Relaxed structures: P-1 In4Sn3O12(001) on Fm-3m Na2S(111)

2 cells of In4Sn3O12(001) on 4 of Na2S(111), with [110] along [1-21]; the film is strained by −1.3% and −3.6% in the plane and +3.1% along its normal. The learned potential PET-MAD placed the film on the substrate, for up to three pairs of terminations. DFT then relaxed up to 6 Å on each side of the interface, with the rest of the substrate held and the rest of the film rigid, and the same atoms of each slab alone.

The interface (32 In, 40 Na, 96 O, 20 S and 24 Sn atoms), relaxed in r2SCAN+rVV10:
212
Lattice="0 7.9313 0 -9.1583 0 0 0 0 56" pbc="T T F"
Na -6.864 1.322 6.534
Na -2.284 1.322 6.534
Na -9.153 5.288 6.534
Na -4.574 5.288 6.534
S -9.15 2.645 7.387
S -4.571 2.645 7.387
S -6.861 6.611 7.387
S -2.282 6.611 7.387
Na -9.147 0.006 8.364
Na -4.568 0.006 8.364
Na -6.858 3.972 8.364
Na -2.278 3.972 8.364
Na -4.585 2.64 10.216
Na -0.006 2.64 10.216
Na -6.875 6.606 10.216
Na -2.296 6.606 10.216
S -4.579 0 11.148
S 0 0 11.148
S -6.869 3.966 11.148
S -2.29 3.966 11.148
Na -6.869 1.322 12.083
Na -2.29 1.322 12.083
Na -4.579 5.287 12.083
Na 0 5.287 12.083
Na -4.579 0 13.952
Na 0 0 13.952
Na -6.869 3.966 13.952
Na -2.29 3.966 13.952
S -6.869 1.322 14.887
S -2.29 1.322 14.887
S -4.579 5.287 14.887
S 0 5.287 14.887
Na -4.579 2.644 15.821
Na 0 2.644 15.821
Na -6.869 6.609 15.821
Na -2.29 6.609 15.821
Na -6.869 1.322 17.691
Na -2.29 1.322 17.691
Na -4.579 5.287 17.691
Na 0 5.287 17.691
S -0.092 2.592 18.635
S -4.622 2.65 18.578
S -2.341 6.616 18.568
S -6.801 6.64 18.804
Na -2.391 3.949 19.531
Na -0.037 7.758 19.495
Na -4.638 0.168 19.573
Na -5.777 4.469 20.288
Na -8.183 2.115 20.972
Na -2.523 6.804 21.22
S -3.486 4.424 22.065
Na -2.181 2.07 22.281
S -0.233 7.925 22.276
Na -6.869 6.913 22.437
S -4.242 0.294 22.672
S -7.714 3.962 22.874
Na -1.039 5.266 22.979
Na -5.346 2.7 23.137
Na -9.004 1.772 24.214
Na -4.377 5.828 24.201
O -2.002 2.4 24.693
O -6.545 6.552 24.722
In -3.497 0.928 24.946
In -7.89 4.978 25.078
O -0.871 5.115 25.245
O -5.605 1.426 25.269
O -4.014 4.548 26.07
O -8.61 0.783 26.155
Sn -2.137 3.753 26.155
O -2.891 7.356 26.246
Sn -6.752 7.875 26.184
In -0.883 6.947 26.577
In -5.349 2.96 26.746
O -7.32 3.762 26.706
O -8.129 6.261 26.93
O -3.474 2.06 26.968
O -1.888 5.253 27.709
O -5.762 6.702 27.65
O -6.44 1.331 27.791
O -1.176 2.748 27.754
In -3.825 6.048 27.785
In -8.379 2.157 27.867
Sn -7.114 5.269 28.374
O -0.955 0.044 28.501
O -5.398 4.131 28.544
Sn -2.505 1.333 28.557
O -3.867 0.013 29.173
O -8.441 4.03 29.22
In -5.992 0.366 29.569
In -1.426 4.381 29.552
O -7.514 6.771 29.729
O -2.936 2.832 29.812
O -8.15 1.466 29.974
O -3.511 5.438 29.988
Sn -4.609 3.809 30.431
Sn -0.029 7.731 30.388
O -5.612 2.074 30.844
O -1.032 6.04 30.844
O -1.739 0.708 30.959
O -6.318 4.673 30.959
In -7.843 3.209 31.189
In -3.264 7.175 31.189
O -0.813 3.575 31.507
O -5.392 7.541 31.507
In -2.138 2.221 32.34
In -6.717 6.186 32.34
O -3.928 3.437 32.366
O -8.507 7.402 32.366
Sn -5.421 1.358 32.817
Sn -0.842 5.323 32.817
O -7.366 2.066 32.931
O -2.787 6.032 32.931
O -3.541 0.728 33
O -8.12 4.694 33
O -1.077 1.228 33.948
O -5.656 5.194 33.948
O -1.832 3.853 34.014
O -6.411 7.819 34.014
Sn -8.353 0.604 34.133
Sn -3.774 4.57 34.133
O -5.276 2.482 34.59
In -7.06 3.702 34.606
O -0.697 6.448 34.59
In -2.481 7.668 34.606
O -8.386 2.352 35.44
O -3.807 6.318 35.44
In -1.358 2.712 35.759
In -5.937 6.677 35.759
O -2.88 1.244 35.995
O -7.459 5.21 35.995
O -3.592 3.84 36.1
O -8.171 7.805 36.1
Sn -4.59 2.14 36.561
Sn -0.011 6.106 36.561
O -5.696 0.496 36.951
O -1.117 4.462 36.951
O -6.256 3.109 37.254
O -1.677 7.075 37.254
In -7.771 1.566 37.391
In -3.192 5.532 37.391
O -0.747 1.887 37.728
O -5.326 5.853 37.728
O -3.826 1.788 38.481
O -8.405 5.754 38.481
Sn -2.079 0.65 38.598
Sn -6.658 4.616 38.598
In -0.818 3.787 39.037
In -5.397 7.753 39.037
O -7.348 0.634 39.232
O -2.769 4.6 39.232
O -8.032 3.185 39.274
O -3.453 7.151 39.274
O -5.702 3.559 40.131
O -1.123 7.524 40.131
O -1.809 2.145 40.17
O -6.388 6.11 40.17
In -3.756 2.958 40.369
In -8.336 6.924 40.369
Sn -7.074 2.128 40.804
Sn -2.495 6.094 40.804
O -5.329 0.991 40.926
O -0.75 4.956 40.926
O -8.408 0.894 41.676
O -3.829 4.859 41.676
In -1.384 1.211 42.01
In -5.963 5.177 42.01
O -7.476 3.63 42.155
O -2.897 7.596 42.155
O -3.46 2.284 42.456
O -8.04 6.249 42.456
Sn -4.563 0.637 42.845
Sn -9.142 4.603 42.845
O -0.984 2.9 43.3
O -5.563 6.866 43.3
O -6.27 1.534 43.415
O -1.691 5.5 43.415
In -7.794 0.07 43.645
In -3.215 4.036 43.645
O -0.752 0.421 43.952
O -5.331 4.387 43.952
O -3.863 0.285 44.833
In -6.652 3.035 44.824
O -8.443 4.251 44.833
In -2.073 7.001 44.824
Sn -0.792 2.157 45.229
Sn -5.371 6.123 45.229
O -2.712 2.896 45.381
O -7.291 6.861 45.381
O -8.075 1.555 45.508
O -3.495 5.521 45.508
O -5.588 1.98 46.368
O -1.009 5.946 46.368
O -1.754 0.695 46.458
O -6.333 4.661 46.458
Sn -3.689 1.446 46.651
Sn -8.268 5.412 46.651
In -6.973 0.499 47.044
O -0.636 3.222 47.02
In -2.394 4.465 47.044
O -5.215 7.188 47.02
O -3.742 3.143 47.886
O -8.321 7.109 47.886
In -5.767 3.64 48.252
In -1.188 7.606 48.252
O -3.446 0.497 48.547
O -8.026 4.463 48.547
O -6.984 1.934 48.661
Sn -8.842 2.687 48.722
O -2.405 5.9 48.661
Sn -4.263 6.653 48.722
O -0.749 1.308 49.493
O -5.328 5.274 49.493

The strained slab of P-1 In4Sn3O12(001) alone (32 In, 96 O and 24 Sn atoms), relaxed in r2SCAN+rVV10:
152
Lattice="0 7.9313 0 -9.1583 0 0 0 0 38.4" pbc="T T F"
O -2.187 2.464 6.796
O -6.766 6.43 6.795
In -3.442 1 7.354
O -5.486 1.168 7.357
In -8.021 4.965 7.354
O -0.907 5.133 7.356
O -8.631 0.59 8.292
Sn -2.175 3.8 8.265
O -4.052 4.555 8.292
Sn -6.755 7.766 8.264
O -7.405 3.434 8.515
O -2.826 7.399 8.515
In -5.415 2.949 8.788
In -0.835 6.915 8.788
O -3.565 2.092 9.223
O -8.144 6.058 9.223
O -1.204 2.722 9.839
O -5.783 6.688 9.838
O -6.466 1.286 9.854
In -8.418 2.078 9.898
O -1.887 5.252 9.854
In -3.839 6.043 9.898
O -0.942 0.058 10.675
Sn -2.506 1.335 10.728
O -5.521 4.024 10.675
Sn -7.085 5.3 10.728
O -3.881 0.031 11.336
O -8.46 3.996 11.336
In -6.003 0.417 11.678
In -1.424 4.383 11.677
O -2.929 2.847 11.974
O -7.509 6.812 11.974
O -8.154 1.479 12.092
O -3.575 5.444 12.092
Sn -4.627 3.799 12.548
Sn -0.048 7.765 12.548
O -5.639 2.087 12.976
O -1.06 6.052 12.976
O -1.766 0.72 13.091
O -6.346 4.686 13.091
In -7.87 3.222 13.32
In -3.291 7.187 13.32
O -0.841 3.587 13.639
O -5.42 7.553 13.639
In -2.165 2.233 14.472
O -3.955 3.449 14.497
In -6.744 6.199 14.472
O -8.534 7.415 14.497
Sn -5.449 1.37 14.949
Sn -0.87 5.336 14.949
O -3.568 0.74 15.132
O -7.394 2.079 15.063
O -8.147 4.706 15.132
O -2.815 6.045 15.063
O -1.104 1.241 16.079
O -1.86 3.866 16.146
O -5.683 5.206 16.079
O -6.439 7.831 16.146
Sn -8.38 0.617 16.265
Sn -3.801 4.583 16.265
O -5.303 2.494 16.722
In -7.088 3.715 16.738
O -0.724 6.46 16.722
In -2.508 7.681 16.738
O -8.414 2.365 17.572
O -3.835 6.33 17.572
In -1.385 2.724 17.891
In -5.965 6.69 17.891
O -2.908 1.257 18.127
O -7.487 5.222 18.127
O -3.619 3.852 18.232
O -8.198 7.818 18.232
Sn -4.617 2.153 18.693
Sn -0.038 6.118 18.693
O -5.724 0.508 19.083
O -1.145 4.474 19.083
O -6.284 3.122 19.386
O -1.704 7.087 19.386
In -7.799 1.578 19.523
In -3.22 5.544 19.523
O -0.774 1.9 19.86
O -5.353 5.865 19.86
O -3.853 1.8 20.613
O -8.432 5.766 20.613
Sn -2.107 0.662 20.73
Sn -6.686 4.628 20.73
In -0.846 3.8 21.169
In -5.425 7.766 21.169
O -7.375 0.647 21.364
O -8.059 3.198 21.406
O -2.796 4.613 21.364
O -3.48 7.163 21.406
O -1.836 2.157 22.302
O -5.73 3.571 22.262
O -6.415 6.123 22.302
O -1.151 7.537 22.262
In -3.784 2.97 22.5
In -8.363 6.936 22.5
Sn -7.102 2.141 22.936
Sn -2.522 6.106 22.936
O -5.356 1.003 23.058
O -0.777 4.969 23.058
O -8.436 0.906 23.808
O -3.857 4.872 23.808
In -1.411 1.224 24.142
In -5.99 5.189 24.142
O -7.503 3.643 24.287
O -2.924 7.609 24.287
O -3.488 2.296 24.588
O -8.067 6.262 24.588
Sn -4.591 0.649 24.977
Sn -0.011 4.615 24.977
O -1.012 2.913 25.432
O -5.591 6.879 25.432
O -6.297 1.547 25.547
O -1.718 5.512 25.547
In -7.822 0.083 25.776
In -3.243 4.048 25.776
O -0.779 0.434 26.084
O -5.359 4.399 26.084
O -3.891 0.298 26.965
In -6.679 3.047 26.956
O -8.47 4.263 26.965
In -2.1 7.013 26.956
Sn -0.82 2.17 27.361
Sn -5.399 6.135 27.361
O -2.739 2.908 27.513
O -7.318 6.874 27.513
O -8.102 1.568 27.64
O -3.523 5.533 27.64
O -5.615 1.993 28.5
O -1.036 5.959 28.5
O -1.782 0.708 28.589
O -6.361 4.673 28.589
Sn -3.717 1.459 28.783
Sn -8.296 5.424 28.783
In -7.001 0.512 29.176
O -0.663 3.235 29.152
In -2.422 4.478 29.176
O -5.242 7.201 29.152
O -3.769 3.156 30.018
O -8.348 7.121 30.018
In -5.794 3.652 30.384
In -1.215 7.618 30.384
O -3.474 0.51 30.679
O -8.053 4.475 30.679
O -7.011 1.947 30.793
O -2.432 5.912 30.793
Sn -8.87 2.7 30.854
Sn -4.29 6.665 30.854
O -0.777 1.321 31.625
O -5.356 5.286 31.625

The interface (32 In, 40 Na, 96 O, 20 S and 24 Sn atoms), relaxed in r2SCAN+rVV10:
212
Lattice="0 7.9313 0 -9.1583 0 0 0 0 56" pbc="T T F"
Na -6.864 1.322 6.82
Na -2.284 1.322 6.82
Na -9.153 5.288 6.82
Na -4.574 5.288 6.82
S -9.15 2.645 7.673
S -4.571 2.645 7.673
S -6.861 6.611 7.673
S -2.282 6.611 7.673
Na -9.147 0.006 8.65
Na -4.568 0.006 8.65
Na -6.858 3.972 8.65
Na -2.278 3.972 8.65
Na -4.585 2.64 10.502
Na -0.006 2.64 10.502
Na -6.875 6.606 10.502
Na -2.296 6.606 10.502
S -4.579 0 11.434
S 0 0 11.434
S -6.869 3.966 11.434
S -2.29 3.966 11.434
Na -6.869 1.322 12.369
Na -2.29 1.322 12.369
Na -4.579 5.287 12.369
Na 0 5.287 12.369
Na -4.579 0 14.238
Na 0 0 14.238
Na -6.869 3.966 14.238
Na -2.29 3.966 14.238
S -6.869 1.322 15.173
S -2.29 1.322 15.173
S -4.579 5.287 15.173
S 0 5.287 15.173
Na -4.579 2.644 16.108
Na 0 2.644 16.108
Na -6.869 6.609 16.108
Na -2.29 6.609 16.108
Na -6.869 1.322 17.977
Na -2.29 1.322 17.977
Na -4.579 5.287 17.977
Na 0 5.287 17.977
S -4.551 2.627 18.839
S -9.155 2.718 18.901
S -6.826 6.587 18.885
S -2.371 6.58 19.005
Na -0.021 0.022 19.564
Na -2.379 3.911 19.792
Na -6.684 3.857 19.941
Na -4.62 0.165 19.998
Na -6.968 6.544 21.571
Na -9.124 2.848 21.667
Na -2.232 6.645 21.864
S -0.032 0.08 22.125
S -6.793 3.978 22.813
S -4.994 7.892 23.037
Na -7.252 1.31 23.332
S -1.725 4.104 23.435
Na -4.469 5.171 23.598
Na -3.828 2.291 23.879
Na -8.534 6.047 23.956
Na -1.071 1.374 24.134
O -8.393 2.326 25.122
O -4.777 3.672 25.27
O -3.673 6.257 25.321
O -0.268 7.595 25.347
Sn -6.7 3.365 25.479
In -5.065 7.855 25.648
In -0.683 3.846 25.741
O -3.135 0.946 25.844
O -8.007 4.946 25.885
Sn -2.018 7.049 25.955
O -6.39 1.348 26.441
O -1.855 5.179 26.832
In -8.537 0.91 26.878
In -4.16 4.823 26.942
O -5.707 6.35 26.96
O -1.006 2.31 27.109
O -6.308 3.784 27.524
Sn -7.313 5.5 27.816
O -1.775 7.682 27.838
Sn -2.69 1.517 27.865
O -3.806 3.127 28.186
O -8.372 7.146 28.162
O -4.405 0.516 28.495
In -5.867 2.053 28.624
O -8.913 4.489 28.606
In -1.341 5.895 28.83
O -7.988 1.73 28.914
O -3.535 5.662 28.941
O -6.49 5.905 29.719
O -1.9 1.955 29.759
Sn -0.102 2.981 29.898
Sn -4.727 6.982 29.894
In -8.023 7.779 30.248
In -3.48 3.814 30.282
O -5.425 3.021 30.489
O -0.81 6.996 30.538
O -6.096 0.488 30.576
O -1.535 4.457 30.571
O -3.74 0.121 31.396
O -9.005 1.535 31.436
O -8.319 4.087 31.396
O -4.426 5.501 31.436
In -1.794 0.722 31.635
In -6.373 4.687 31.635
Sn -5.112 1.551 32.069
Sn -0.533 5.517 32.069
O -3.366 2.689 32.192
O -7.946 6.655 32.192
O -6.446 2.786 32.942
O -1.867 6.752 32.942
In -8.579 2.469 33.276
In -4 6.434 33.276
O -5.513 0.049 33.421
O -0.934 4.015 33.421
O -1.498 1.396 33.722
O -6.077 5.362 33.722
Sn -2.601 3.043 34.111
Sn -7.18 7.009 34.111
O -8.18 0.779 34.566
O -3.601 4.745 34.566
O -4.308 2.146 34.681
O -8.887 6.111 34.681
In -5.832 3.609 34.91
In -1.253 7.575 34.91
O -7.961 3.244 35.229
O -3.382 7.209 35.229
In -4.706 0.632 36.062
O -1.917 3.382 36.087
In -0.127 4.598 36.062
O -6.496 7.348 36.087
Sn -7.99 1.496 36.539
Sn -3.411 5.461 36.539
O -0.777 0.787 36.653
O -6.109 2.125 36.722
O -5.356 4.752 36.653
O -1.53 6.091 36.722
O -3.645 1.625 37.669
O -8.98 2.966 37.736
O -8.224 5.591 37.669
O -4.401 6.931 37.736
Sn -1.763 2.249 37.855
Sn -6.342 6.214 37.855
O -7.844 0.371 38.312
In -5.05 3.116 38.328
O -3.265 4.337 38.312
In -0.47 7.082 38.328
O -1.797 0.501 39.162
O -6.376 4.467 39.162
In -3.927 0.142 39.481
In -8.506 4.107 39.481
O -5.449 1.609 39.717
O -0.87 5.575 39.717
O -1.581 2.979 39.822
O -6.16 6.945 39.822
Sn -7.159 0.713 40.283
Sn -2.579 4.679 40.283
O -8.265 2.357 40.673
O -3.686 6.323 40.673
O -4.246 3.71 40.976
O -8.825 7.675 40.976
In -1.182 1.287 41.113
In -5.761 5.253 41.113
O -3.315 0.966 41.45
O -7.894 4.932 41.45
O -6.394 1.065 42.203
O -1.815 5.031 42.203
Sn -4.648 2.203 42.32
Sn -0.069 6.169 42.32
In -7.966 3.031 42.759
In -3.387 6.997 42.759
O -0.758 2.219 42.954
O -6.021 3.634 42.996
O -5.337 6.184 42.954
O -1.442 7.599 42.996
O -4.377 0.708 43.892
O -3.692 3.26 43.852
O -8.957 4.674 43.892
O -8.271 7.226 43.852
In -1.734 3.88 44.135
In -6.314 7.845 44.135
Sn -0.484 0.765 44.512
Sn -5.064 4.731 44.512
O -7.833 1.811 44.604
O -3.254 5.777 44.604
O -1.752 2.028 45.435
O -6.331 5.994 45.435
In -3.851 1.73 45.652
In -8.43 5.696 45.652
O -5.351 3.225 45.931
O -0.772 7.191 45.931
O -6.021 0.567 46.247
O -1.442 4.533 46.247
Sn -7.108 2.218 46.511
Sn -2.529 6.184 46.511
O -3.446 0.031 46.745
O -8.025 3.997 46.745
O -8.838 1.458 47.151
O -4.259 5.424 47.151
In -1.13 2.939 47.668
In -5.71 6.905 47.668
O -3.269 2.467 47.866
O -7.848 6.433 47.866
In -4.782 3.768 48.242
In -0.203 7.733 48.242
O -6.563 2.68 48.463
O -1.984 6.645 48.463
Sn -3.125 0.485 48.738
Sn -7.704 4.451 48.738
O -1.368 1.238 49.235
O -5.947 5.204 49.235
O -4.923 0.091 49.25
O -0.344 4.056 49.25

The strained slab of P-1 In4Sn3O12(001) alone (32 In, 96 O and 24 Sn atoms), relaxed in r2SCAN+rVV10:
152
Lattice="0 7.9313 0 -9.1583 0 0 0 0 38.4" pbc="T T F"
O -8.355 2.508 7.173
O -4.815 3.666 7.16
O -3.776 6.473 7.173
O -0.236 7.632 7.159
Sn -6.606 3.264 7.677
Sn -2.027 7.23 7.677
O -3.161 1.068 7.942
O -7.74 5.034 7.943
In -0.365 3.951 8.163
In -4.944 7.917 8.163
O -6.455 1.283 8.549
O -1.876 5.249 8.549
In -8.598 0.818 8.745
In -4.019 4.783 8.745
O -0.895 2.301 9.258
O -5.474 6.267 9.258
O -6.289 3.718 9.665
O -1.709 7.683 9.665
Sn -2.622 1.534 9.886
Sn -7.202 5.5 9.886
O -3.711 3.179 10.156
O -8.291 7.146 10.156
O -4.373 0.522 10.472
O -8.952 4.487 10.471
In -5.882 2.013 10.747
In -1.302 5.978 10.747
O -7.984 1.72 10.96
O -3.405 5.685 10.96
O -1.895 1.932 11.792
O -6.474 5.897 11.792
Sn -0.09 2.98 11.883
Sn -4.67 6.946 11.883
In -3.421 3.83 12.261
In -8 7.796 12.261
O -6.045 0.485 12.545
O -5.358 3.024 12.517
O -1.466 4.451 12.546
O -0.778 6.99 12.517
O -3.703 0.113 13.398
O -8.968 1.527 13.438
O -8.282 4.079 13.398
O -4.389 5.493 13.438
In -1.757 0.714 13.636
In -6.337 4.68 13.636
Sn -5.075 1.544 14.071
Sn -0.496 5.509 14.071
O -3.33 2.681 14.194
O -7.909 6.647 14.194
O -6.409 2.778 14.943
O -1.83 6.744 14.943
In -8.543 2.461 15.277
In -3.964 6.426 15.277
O -5.477 0.042 15.422
O -0.897 4.007 15.422
O -1.461 1.388 15.723
O -6.04 5.354 15.723
Sn -2.564 3.035 16.113
Sn -7.143 7.001 16.113
O -8.143 0.771 16.567
O -3.564 4.737 16.567
O -4.271 2.138 16.682
O -8.85 6.103 16.682
In -5.795 3.602 16.912
In -1.216 7.567 16.912
O -7.924 3.236 17.231
O -3.345 7.202 17.231
In -4.67 0.624 18.064
O -1.88 3.374 18.089
In -0.09 4.59 18.064
O -6.459 7.34 18.089
Sn -7.953 1.488 18.54
Sn -3.374 5.453 18.54
O -0.74 0.779 18.654
O -6.072 2.117 18.724
O -5.319 4.745 18.654
O -1.493 6.083 18.724
O -3.608 1.617 19.671
O -8.943 2.958 19.737
O -8.188 5.583 19.671
O -4.364 6.923 19.737
Sn -1.726 2.241 19.857
Sn -6.305 6.207 19.857
O -7.808 0.363 20.313
In -5.013 3.109 20.329
O -3.228 4.329 20.313
In -0.434 7.074 20.329
O -1.76 0.493 21.163
O -6.339 4.459 21.163
In -3.89 0.134 21.483
In -8.469 4.099 21.483
O -5.412 1.601 21.718
O -0.833 5.567 21.718
O -1.544 2.971 21.823
O -6.123 6.937 21.823
Sn -7.122 0.705 22.284
Sn -2.543 4.671 22.284
O -8.228 2.349 22.674
O -3.649 6.315 22.674
O -4.209 3.702 22.977
O -8.788 7.667 22.977
In -1.145 1.279 23.115
In -5.724 5.245 23.115
O -3.279 0.958 23.452
O -7.858 4.924 23.452
O -6.358 1.057 24.204
O -1.778 5.023 24.204
Sn -4.611 2.195 24.322
Sn -0.032 6.161 24.322
In -7.929 3.023 24.76
In -3.35 6.989 24.76
O -0.721 2.211 24.956
O -5.984 3.626 24.998
O -5.3 6.176 24.956
O -1.405 7.591 24.998
O -4.341 0.7 25.894
O -3.655 3.252 25.854
O -8.92 4.666 25.894
O -8.234 7.218 25.854
In -1.698 3.872 26.137
In -6.277 7.837 26.137
Sn -0.448 0.757 26.513
Sn -5.027 4.723 26.513
O -7.796 1.803 26.606
O -3.217 5.769 26.606
O -1.715 2.02 27.437
O -6.294 5.986 27.437
In -3.814 1.722 27.654
In -8.393 5.688 27.654
O -5.314 3.217 27.933
O -0.735 7.183 27.933
O -5.985 0.559 28.248
O -1.406 4.525 28.248
Sn -7.071 2.21 28.513
Sn -2.492 6.176 28.513
O -3.41 0.024 28.746
O -7.989 3.989 28.746
O -8.801 1.45 29.153
O -4.222 5.416 29.153
In -1.094 2.932 29.669
In -5.673 6.897 29.669
O -3.232 2.459 29.867
O -7.811 6.425 29.867
In -4.745 3.76 30.243
In -0.166 7.725 30.243
O -6.526 2.672 30.464
O -1.947 6.637 30.464
Sn -3.088 0.477 30.739
Sn -7.667 4.443 30.739
O -1.331 1.231 31.237
O -5.91 5.196 31.237
O -4.886 0.083 31.252
O -0.307 4.048 31.252

The interface (32 In, 40 Na, 96 O, 20 S and 24 Sn atoms), relaxed in r2SCAN+rVV10:
212
Lattice="0 7.9313 0 -9.1583 0 0 0 0 56" pbc="T T F"
Na -6.864 1.322 6.721
Na -2.284 1.322 6.721
Na -9.153 5.288 6.721
Na -4.574 5.288 6.721
S -9.15 2.645 7.574
S -4.571 2.645 7.574
S -6.861 6.611 7.574
S -2.282 6.611 7.574
Na -9.147 0.006 8.551
Na -4.568 0.006 8.551
Na -6.858 3.972 8.551
Na -2.278 3.972 8.551
Na -4.585 2.64 10.403
Na -0.006 2.64 10.403
Na -6.875 6.606 10.403
Na -2.296 6.606 10.403
S -4.579 0 11.335
S 0 0 11.335
S -6.869 3.966 11.335
S -2.29 3.966 11.335
Na -6.869 1.322 12.269
Na -2.29 1.322 12.269
Na -4.579 5.287 12.269
Na 0 5.287 12.269
Na -4.579 0 14.139
Na 0 0 14.139
Na -6.869 3.966 14.139
Na -2.29 3.966 14.139
S -6.869 1.322 15.073
S -2.29 1.322 15.073
S -4.579 5.287 15.073
S 0 5.287 15.073
Na -4.579 2.644 16.008
Na 0 2.644 16.008
Na -6.869 6.609 16.008
Na -2.29 6.609 16.008
Na -6.869 1.322 17.878
Na -2.29 1.322 17.878
Na -4.579 5.287 17.878
Na 0 5.287 17.878
S -9.124 2.622 18.843
S -4.626 2.645 18.762
S -2.261 6.631 18.779
S -6.893 6.579 18.867
Na -6.862 3.964 19.562
Na -2.322 3.991 19.63
Na -4.565 7.901 19.715
Na -0.01 7.89 19.853
Na -4.526 2.561 21.591
Na -0.073 2.689 21.629
Na -2.362 6.606 21.748
Na -6.865 6.579 21.791
S -2.457 3.893 22.248
S -4.546 0.054 22.384
S -9.059 7.897 22.794
S -7.42 4.136 23.433
Na -6.597 1.256 23.663
Na -0.864 4.958 23.928
Na -1.513 1.876 23.991
Na -5.101 6.258 24.284
O -6.596 7.587 25.278
O -5.699 2.361 25.396
O -1.943 3.589 25.419
In -8.581 7.258 25.366
O -1.365 6.402 25.512
In -3.868 3.153 25.667
Sn -6.989 3.88 25.867
O -0.763 1.055 26.034
O -5.227 4.941 26.054
O -8.394 5.15 26.566
Sn -2.301 7.786 26.556
O -3.824 1.067 26.689
In -6.059 0.744 26.95
O -7.57 2.376 27.134
In -1.387 4.704 27.058
O -2.962 6.21 27.573
O -8.163 7.698 27.607
O -3.593 3.638 27.756
Sn -9.144 1.46 27.948
Sn -4.683 5.286 28.035
O -1.044 3.08 28.438
O -5.653 7.015 28.379
O -1.751 0.475 28.49
O -6.418 4.41 28.496
In -7.862 5.938 28.677
In -3.359 1.915 28.836
O -5.474 1.521 29.002
O -0.781 5.533 29.039
O -8.537 1.729 29.938
In -6.718 2.912 29.924
In -2.148 6.83 29.913
O -4.015 5.694 29.999
Sn -0.826 3.782 30.383
Sn -5.451 7.722 30.35
O -3.557 0.44 30.518
O -2.783 3.067 30.528
O -7.39 7.032 30.49
O -8.122 4.406 30.582
O -5.656 3.916 31.501
O -1.077 7.881 31.501
O -6.412 1.291 31.567
O -1.833 5.256 31.567
Sn -8.353 0.574 31.687
Sn -3.774 4.54 31.687
O -0.697 2.662 32.143
O -5.276 6.628 32.143
In -2.481 1.442 32.159
In -7.061 5.407 32.159
O -3.808 2.792 32.993
O -8.387 6.757 32.993
In -5.938 2.432 33.313
In -1.359 6.398 33.313
O -7.46 3.9 33.548
O -2.881 7.865 33.548
O -8.171 1.304 33.653
O -3.592 5.27 33.653
Sn -0.011 3.004 34.114
Sn -4.59 6.969 34.114
O -5.697 0.682 34.504
O -1.118 4.648 34.504
O -1.677 2.035 34.807
O -6.257 6 34.807
In -3.193 3.578 34.944
In -7.772 7.543 34.944
O -5.326 3.257 35.282
O -0.747 7.222 35.282
O -8.405 3.356 36.034
O -3.826 7.322 36.034
Sn -2.08 0.528 36.151
Sn -6.659 4.494 36.151
In -5.398 1.356 36.59
In -0.819 5.322 36.59
O -7.348 0.544 36.786
O -3.453 1.959 36.828
O -2.769 4.509 36.786
O -8.032 5.924 36.828
O -1.124 1.585 37.684
O -6.388 2.999 37.724
O -5.703 5.551 37.684
O -1.809 6.965 37.724
In -8.336 2.186 37.922
In -3.757 6.152 37.922
Sn -2.495 3.016 38.357
Sn -7.075 6.981 38.357
O -5.329 0.188 38.479
O -0.75 4.153 38.479
O -8.409 0.284 39.229
O -3.83 4.25 39.229
In -5.963 3.933 39.563
In -1.384 7.898 39.563
O -2.897 1.513 39.708
O -7.476 5.479 39.708
O -8.04 2.86 40.009
O -3.461 6.826 40.009
Sn -4.564 0.541 40.399
Sn -9.143 4.507 40.399
O -5.564 2.243 40.853
O -0.985 6.209 40.853
O -1.691 3.61 40.968
O -6.271 7.575 40.968
In -7.795 1.108 41.198
In -3.216 5.074 41.198
O -0.765 0.742 41.516
O -5.344 4.708 41.516
In -2.09 2.096 42.349
In -6.669 6.062 42.349
O -3.88 0.881 42.375
O -8.459 4.846 42.375
Sn -5.374 2.96 42.826
Sn -0.794 6.925 42.826
O -7.319 2.251 42.94
O -2.739 6.217 42.94
O -3.493 3.589 43.009
O -8.072 7.555 43.009
O -1.784 0.464 44.023
O -1.029 3.089 43.957
O -6.364 4.43 44.023
O -5.608 7.055 43.957
Sn -8.301 3.728 44.164
Sn -3.722 7.693 44.164
O -5.151 1.798 44.546
O -0.572 5.764 44.546
In -7.009 0.658 44.6
In -2.43 4.624 44.6
O -8.307 2.009 45.485
O -3.728 5.975 45.485
In -1.215 1.608 45.714
In -5.794 5.574 45.714
O -3.521 0.462 46.146
O -2.734 3.076 46.066
O -8.1 4.428 46.146
O -7.313 7.041 46.066
Sn -4.539 2.149 46.517
Sn -9.118 6.114 46.517
O -5.51 3.874 46.82
O -0.931 7.839 46.82
O -6.251 1.298 47.087
O -1.671 5.263 47.087
In -7.691 2.876 47.665
In -3.112 6.842 47.665
O -0.695 2.472 47.944
O -5.274 6.438 47.944
Sn -2.264 3.647 48.118
Sn -6.843 7.613 48.118
O -3.88 2.487 48.445
O -8.459 6.452 48.445
In -0.588 0.374 48.946
In -5.167 4.339 48.946
O -7.838 1.072 49.149
O -3.259 5.038 49.149
O -7.039 3.902 49.311
O -2.46 7.868 49.311
